Relaxed surfaces of CdZn4S5 (I-4)

Miller indices refer to the conventional cell with roughly a = 8.6 Å, c = 5.5 Å. A slab's termination, or an adsorbate's site, needn't be the most stable one. Unless it was free, the lattice is the bulk crystal's, which may come from another functional.

A (210) slab (6 Cd, 30 S and 24 Zn atoms), relaxed in r2SCAN+rVV10:
60
Lattice="5.4704 0 0 0 19.2881 0 0 0 24.251" pbc="T T F"
S 3.915 19.23 7.024
S 4.199 7.887 7.121
S 4.236 3.708 7.151
S 4.077 11.61 7.237
S 4.115 15.42 7.243
Zn 3.033 1.894 7.715
Cd 3.036 5.791 7.651
Zn 3.035 9.693 7.785
Zn 3.03 13.523 7.791
Zn 3.01 17.308 7.759
Zn 5.382 3.848 9.149
Zn 5.38 7.767 9.102
Zn 5.408 11.547 9.117
Cd 5.367 19.282 9.075
S 1.225 13.485 9.174
Zn 5.398 15.42 9.159
S 1.376 2.028 9.264
S 1.176 5.806 9.304
S 1.302 9.653 9.264
S 1.365 17.248 9.317
S 3.928 7.696 10.977
S 4.031 3.855 11.1
Zn 2.642 5.746 11.145
S 4.157 11.46 11.129
S 3.946 0.013 11.217
Zn 2.656 1.956 11.227
Zn 2.674 9.656 11.178
S 4.138 15.544 11.158
Cd 2.67 13.497 11.261
Zn 2.663 17.356 11.271
S 1.211 1.915 13.034
Zn 5.399 3.861 12.98
Cd 5.405 7.72 12.99
Zn 5.391 19.261 13.024
S 1.403 5.673 13.093
S 1.421 9.757 13.122
Zn 5.409 11.561 13.073
Zn 5.378 15.47 13.106
S 1.296 17.362 13.151
S 1.193 13.521 13.274
S 4.1 3.968 14.934
S 3.912 15.411 14.947
S 4.037 11.563 14.987
S 4.111 19.189 14.987
Zn 2.663 5.797 15.092
S 3.96 7.732 15.077
Zn 2.672 9.67 15.134
Zn 2.645 13.45 15.149
Zn 2.646 17.369 15.102
Cd 2.632 1.935 15.176
Zn 0.298 0.035 16.536
Zn 0.275 3.909 16.493
Zn 0.295 7.694 16.46
Zn 0.299 11.524 16.466
Cd 0.301 15.426 16.6
S 1.379 5.797 17.008
S 1.341 9.607 17.014
S 1.464 13.33 17.13
S 1.501 17.509 17.1
S 1.18 1.987 17.227

A (132) slab (6 Cd, 30 S and 24 Zn atoms), relaxed in r2SCAN+rVV10 with the first 20 atoms held:
60
Lattice="6.6847 0 0 -2.2079 15.7631 0 0 0 24.2979" pbc="T T F"
S 1.06 3.978 11.053
Zn 5.56 3.189 11.18
Zn 1.095 6.3 11.212
S 3.332 6.945 11.182
Cd 3.358 9.462 11.191
S -0.953 10.298 11.215
Zn -1.067 12.621 11.165
S 1.134 13.403 11.191
Zn 1.158 15.739 11.207
S 5.515 0.865 11.314
S 4.418 13.44 12.984
Zn 6.66 -0.001 13.143
S 2.212 0.644 13.113
Cd 2.238 3.161 13.122
S 4.613 3.997 13.147
Zn 4.499 6.32 13.096
S 0.015 7.102 13.122
Zn 0.039 9.438 13.138
Zn 2.233 12.651 13.111
S 2.188 10.327 13.245
S 5.478 0.813 7.047
S 1.139 3.713 7.18
S 3.584 7.106 7.219
S -1.015 10.212 7.241
S 1.15 13.398 7.28
Cd 1.4 6.095 7.69
Zn 5.792 2.926 7.754
Zn 3.691 9.285 7.756
Zn -0.791 12.379 7.79
Zn 1.388 15.585 7.756
S 2.178 10.288 9.121
Cd 6.616 0.039 9.154
Zn 2.218 3.171 9.151
Zn 4.459 6.318 9.207
Zn -0.015 9.494 9.199
Zn 2.185 12.624 9.202
S 2.315 0.844 9.325
S 4.431 3.962 9.265
S 4.43 13.283 9.271
S -0.061 7.173 9.387
S 3.291 7.157 14.915
S 5.547 0.814 15.022
S -1.125 10.137 15.042
S 1.241 13.472 15.041
Zn 3.333 0.033 15.101
Zn 5.558 3.153 15.149
Zn 1.102 6.377 15.113
Zn 3.316 9.483 15.138
Cd -1.142 12.659 15.147
S 1.043 4.028 15.182
Zn 2.48 2.915 16.544
Zn 0.374 9.288 16.527
Zn -1.973 15.586 16.544
Cd 4.764 6.115 16.628
Zn 2.564 12.449 16.578
S 2.243 0.73 17.014
S 4.488 3.729 17.115
S 0.255 7.132 17.128
S 2.327 10.265 17.079
S 4.441 13.473 17.262

A (310) slab (8 Cd, 40 S and 32 Zn atoms), relaxed in r2SCAN+rVV10 with the first 30 atoms held:
80
Lattice="10.9409 0 0 2.7352 13.6388 0 0 0 25.291" pbc="T T F"
S 1.263 2.424 10.626
S 6.734 2.424 10.626
Zn 5.467 0.507 11.004
Zn 10.937 0.507 11.004
S 4.103 12.275 11.282
S 9.573 12.275 11.282
Zn 2.732 10.404 11.559
Zn 8.202 10.404 11.559
S 3.999 8.487 11.937
S 9.469 8.487 11.937
Zn 2.739 6.542 12.138
Zn 8.209 6.542 12.138
S 4.207 4.747 12.342
S 9.677 4.747 12.342
Cd 2.735 2.728 12.646
Cd 8.206 2.728 12.646
S 4.207 0.708 12.949
S 9.677 0.708 12.949
Zn 5.474 12.552 13.153
Zn 10.944 12.552 13.153
S 6.734 10.607 13.354
S 12.204 10.607 13.354
Zn 5.467 8.691 13.732
Zn 10.937 8.691 13.732
S 1.368 6.819 14.009
S 6.838 6.819 14.009
Zn 5.467 4.948 14.287
Zn 10.937 4.948 14.287
S 1.263 3.032 14.665
S 6.734 3.032 14.665
S 10.078 11.789 7.313
Cd 12.624 12.103 7.322
S 4.094 11.602 7.357
S 9.562 7.894 7.736
S 4.143 7.75 7.817
Zn 8.844 10.011 8.079
Zn 3.228 9.711 8.239
S 9.651 4.153 8.444
S 4.181 4.053 8.473
Zn 8.569 6.124 8.696
Zn 3.117 6 8.757
S 4.147 0.286 9.088
S 9.55 0.379 9.146
Zn 8.515 2.4 9.227
Zn 3.106 2.243 9.27
Zn 5.399 12.189 9.283
Zn 10.805 12.228 9.431
S 7.02 10.329 9.507
S 12.397 10.23 9.648
Cd 10.91 8.207 9.841
Cd 5.559 8.29 9.861
S 1.427 6.185 10.247
S 6.912 6.191 10.245
Zn 5.445 4.362 10.374
Zn 10.928 4.356 10.372
Zn 5.431 1.101 14.922
Zn 10.942 1.093 14.913
S 4.175 12.893 15.05
S 9.634 12.921 15.04
Cd 2.823 10.792 15.424
Cd 8.174 10.901 15.454
S 9.662 8.877 15.64
S 4.285 8.754 15.787
Zn 8.077 6.901 15.855
Zn 3.105 3.169 16.034
Zn 2.665 6.885 16.013
Zn 8.516 3.101 16.052
S 9.552 5.11 16.139
S 4.138 5.138 16.204
Zn 11.322 13.069 16.534
Zn 5.835 13.002 16.596
S 4.159 1.338 16.828
S 9.673 1.371 16.839
Zn 11.436 9.374 17.052
Zn 6.104 9.099 17.213
S 6.82 11.218 17.549
S 12.355 11.331 17.48
S 12.299 7.486 17.936
Cd 9.884 7.001 17.983
S 7.343 7.322 17.977

A (310) slab (8 Cd, 40 S and 32 Zn atoms), relaxed in r2SCAN+rVV10:
80
Lattice="5.4704 0 0 0 27.2775 0 0 0 25.291" pbc="T T F"
S 4.169 11.733 7.302
S 1.622 25.21 7.375
S 3.966 7.883 7.717
S 1.204 21.464 7.716
Cd 0.063 26.93 7.881
Zn 3.121 9.997 8.086
Zn 0.35 23.461 8.163
S 1.343 17.708 8.377
S 4.151 4.167 8.5
Zn 3.021 6.177 8.732
Zn 0.268 19.622 8.671
S 1.372 13.912 8.939
Zn 5.417 12.081 9.107
Zn 0.291 15.818 9.151
S 3.812 0.419 9.345
Zn 2.909 2.619 9.392
Zn 2.641 25.649 9.448
S 1.43 10.25 9.628
Cd 5.409 8.273 9.739
Cd 2.657 21.792 9.741
S 4.144 23.876 9.657
S 4.08 19.803 10.216
S 1.396 6.212 10.297
Zn 2.651 17.905 10.25
Zn 5.364 4.489 10.478
S 3.919 16.015 10.511
S 1.134 2.451 10.728
Zn 2.649 13.965 10.801
Zn 5.39 0.531 11.192
S 4.112 12.239 11.189
S 1.278 25.904 11.316
Zn 2.692 10.402 11.566
Zn 5.382 24.026 11.656
S 4.01 8.486 11.882
S 1.205 22.11 11.852
Zn 5.408 20.148 12.1
Zn 2.687 6.631 12.242
S 1.366 18.338 12.234
S 4.171 4.786 12.437
Cd 5.372 16.222 12.509
Cd 2.636 2.872 12.782
S 1.435 14.308 12.854
Zn 5.422 12.463 13.049
S 4.101 0.757 13.057
Zn 2.673 26.224 13.191
S 1.275 10.608 13.409
S 3.94 24.262 13.439
Zn 2.647 22.346 13.635
Zn 5.427 8.693 13.725
S 4.013 20.468 13.975
S 1.376 6.856 14.102
Zn 2.654 18.563 14.099
Zn 5.384 5.129 14.49
S 3.87 16.643 14.563
S 1.184 3.08 14.78
Zn 2.628 14.605 14.813
Zn 5.386 1.189 15.041
S 4.131 12.883 14.994
S 1.345 26.569 15.075
Cd 5.392 24.58 15.55
Cd 2.674 10.822 15.553
S 1.409 22.496 15.634
S 4.166 8.844 15.663
Zn 5.377 20.723 15.843
Zn 0.174 16.475 15.899
S 1.077 18.675 15.946
Zn 3.026 3.276 16.14
Zn 2.681 7.013 16.184
S 4.107 5.182 16.352
Zn 0.286 12.917 16.559
Zn 3.003 26.75 16.62
S 1.416 14.927 16.791
S 4.078 1.387 16.914
Zn 3.085 22.91 17.128
Zn 0.385 9.097 17.205
Cd 2.798 19.442 17.41
S 1.231 11.211 17.574
S 3.939 24.908 17.576
S 4.357 21.162 17.916
S 1.434 7.361 17.989

A (132) slab (9 Cd, 45 S and 36 Zn atoms), relaxed in r2SCAN+rVV10 with the first 30 atoms held:
90
Lattice="6.6847 0 0 -2.2079 15.7631 0 0 0 30.0923" pbc="T T F"
S 4.418 13.44 12.984
Zn 6.66 -0.001 13.143
S 2.212 0.644 13.113
Cd 2.238 3.161 13.122
S 4.613 3.997 13.147
Zn 4.499 6.32 13.096
S 0.015 7.102 13.122
Zn 0.039 9.438 13.138
Zn 2.233 12.651 13.111
S 2.188 10.327 13.245
S 3.298 7.139 14.916
Zn 3.379 0.019 15.028
Zn 1.114 6.35 15.042
S -1.115 10.106 15.045
S 5.581 0.801 15.054
Zn 5.604 3.137 15.07
Zn 3.333 9.461 15.075
Cd -1.089 12.623 15.054
S 1.286 13.459 15.078
S 1.068 4.026 15.176
S 2.179 0.838 16.847
Zn -0.005 0.05 16.974
Zn 2.214 3.16 17.006
S 4.451 3.805 16.976
Cd 4.477 6.322 16.985
S 0.167 7.158 17.009
Zn 0.052 9.481 16.959
S 2.254 10.263 16.985
Zn 2.277 12.599 17.001
S 4.426 13.488 17.108
S 5.489 0.804 7.038
S 1.154 3.7 7.173
S 3.602 7.091 7.208
S -0.989 10.197 7.232
S 1.173 13.384 7.268
Cd 1.418 6.081 7.689
Zn 5.808 2.914 7.755
Zn 3.72 9.267 7.758
Zn -0.761 12.36 7.792
Zn 1.408 15.568 7.762
Cd 6.644 0.019 9.128
Zn 2.236 3.151 9.138
S 2.212 10.266 9.131
Zn 4.482 6.303 9.191
Zn 0.018 9.476 9.182
Zn 2.222 12.599 9.174
S 2.337 0.826 9.333
S 4.445 3.95 9.263
S 4.46 13.267 9.272
S -0.04 7.158 9.389
S 1.07 3.964 11.034
Zn 5.561 3.184 11.192
Zn 1.104 6.29 11.233
S 3.348 6.934 11.163
Cd 3.381 9.456 11.227
S -0.924 10.29 11.194
Zn -1.05 12.621 11.191
S 1.162 13.385 11.158
Zn 1.167 15.724 11.237
S 5.529 0.851 11.283
S -1.126 10.279 18.811
Cd 3.361 0.021 18.896
Zn 5.627 3.177 18.876
S 1.156 3.95 18.942
Zn 1.171 6.294 18.912
Zn 3.364 9.496 18.873
Zn -1.1 12.609 18.904
S 1.139 13.261 18.93
S 5.745 0.849 18.966
S 3.33 7.17 19.052
S 4.431 4.004 20.714
S 0.018 6.982 20.834
S 2.386 10.315 20.824
S 4.483 13.421 20.807
Zn 2.247 3.22 20.928
Zn 4.461 6.328 20.947
Zn 2.273 12.637 20.91
S 2.183 0.871 20.979
Cd 0.01 9.5 20.972
Zn -2.193 15.756 20.96
Zn 1.516 6.132 22.32
Zn -0.833 12.433 22.333
Zn 1.415 15.52 22.336
Cd 5.905 2.958 22.425
Zn 3.705 9.299 22.368
S 1.175 13.337 22.814
S 5.626 0.573 22.921
S 1.392 3.98 22.936
S 3.463 7.117 22.878
S -1.111 10.326 23.069

A (210) slab (9 Cd, 45 S and 36 Zn atoms), relaxed in r2SCAN+rVV10 with the first 30 atoms held:
90
Lattice="5.4704 0 0 0 19.2881 0 0 0 30.0375" pbc="T T F"
S 1.263 1.914 12.976
Zn 0.004 3.867 13.053
S 1.472 5.673 13.105
Cd 0 7.715 13.09
S 1.472 9.758 13.075
Zn 0.004 11.563 13.127
Zn 5.467 15.468 13.1
S 1.368 17.359 13.09
Zn 5.467 19.251 13.08
S 1.263 13.517 13.203
S 3.999 15.415 14.905
Cd 2.735 1.929 15.019
S 4.207 3.971 15.004
Zn 2.732 9.681 15.028
S 4.103 11.573 15.019
Zn 2.732 13.465 15.009
Zn 2.739 17.369 14.982
S 4.207 19.175 15.034
Zn 2.739 5.777 15.056
S 3.999 7.73 15.132
S 1.263 9.629 16.834
S 1.368 5.786 16.948
Zn 5.467 7.678 16.938
Zn 0.004 11.583 16.91
Cd 0 15.431 16.948
S 1.472 17.473 16.932
Zn 5.467 3.895 16.957
S 1.472 13.388 16.963
Zn 0.004 19.278 16.985
S 1.263 1.944 17.061
S 4.016 19.234 7.025
S 4.287 7.876 7.149
S 4.327 3.716 7.178
S 4.165 11.602 7.238
S 4.196 15.417 7.216
Zn 3.123 1.894 7.708
Cd 3.111 5.788 7.676
Zn 3.098 17.309 7.729
Zn 3.118 9.689 7.781
Zn 3.112 13.519 7.763
Zn 5.456 7.764 9.14
Zn 0.016 11.542 9.128
S 1.301 13.483 9.137
Zn 0.006 15.42 9.136
Cd 5.446 19.283 9.098
S 1.46 2.029 9.248
Zn 5.461 3.85 9.186
S 1.259 5.806 9.333
S 1.384 9.649 9.256
S 1.448 17.247 9.282
S 4.024 7.695 11.027
S 4.116 3.86 11.141
S 4.242 11.455 11.145
S 4.224 15.544 11.136
S 4.031 0.014 11.241
Zn 2.745 1.958 11.198
Zn 2.731 5.752 11.162
Zn 2.762 9.652 11.155
Cd 2.763 13.493 11.203
Zn 2.753 17.356 11.223
Zn 2.745 1.9 18.84
S 4.031 3.843 18.797
Zn 2.753 5.79 18.815
Cd 2.763 9.653 18.834
S 4.224 7.602 18.901
S 4.242 11.69 18.892
Zn 2.762 13.494 18.882
Zn 2.731 17.393 18.875
S 4.116 19.286 18.896
S 4.024 15.45 19.011
S 1.259 17.339 20.704
S 1.46 1.828 20.789
S 1.448 5.899 20.756
S 1.384 13.497 20.782
Zn 5.461 0.008 20.852
Cd 5.446 3.863 20.94
Zn 0.006 7.726 20.901
S 1.301 9.663 20.9
Zn 0.016 11.604 20.909
Zn 5.456 15.382 20.898
Zn 3.123 1.964 22.329
Zn 3.098 5.836 22.308
Zn 3.112 9.627 22.274
Zn 3.118 13.457 22.257
Cd 3.111 17.358 22.362
S 4.196 7.729 22.822
S 4.165 11.544 22.799
S 4.327 0.142 22.86
S 4.287 15.27 22.888
S 4.016 3.912 23.012
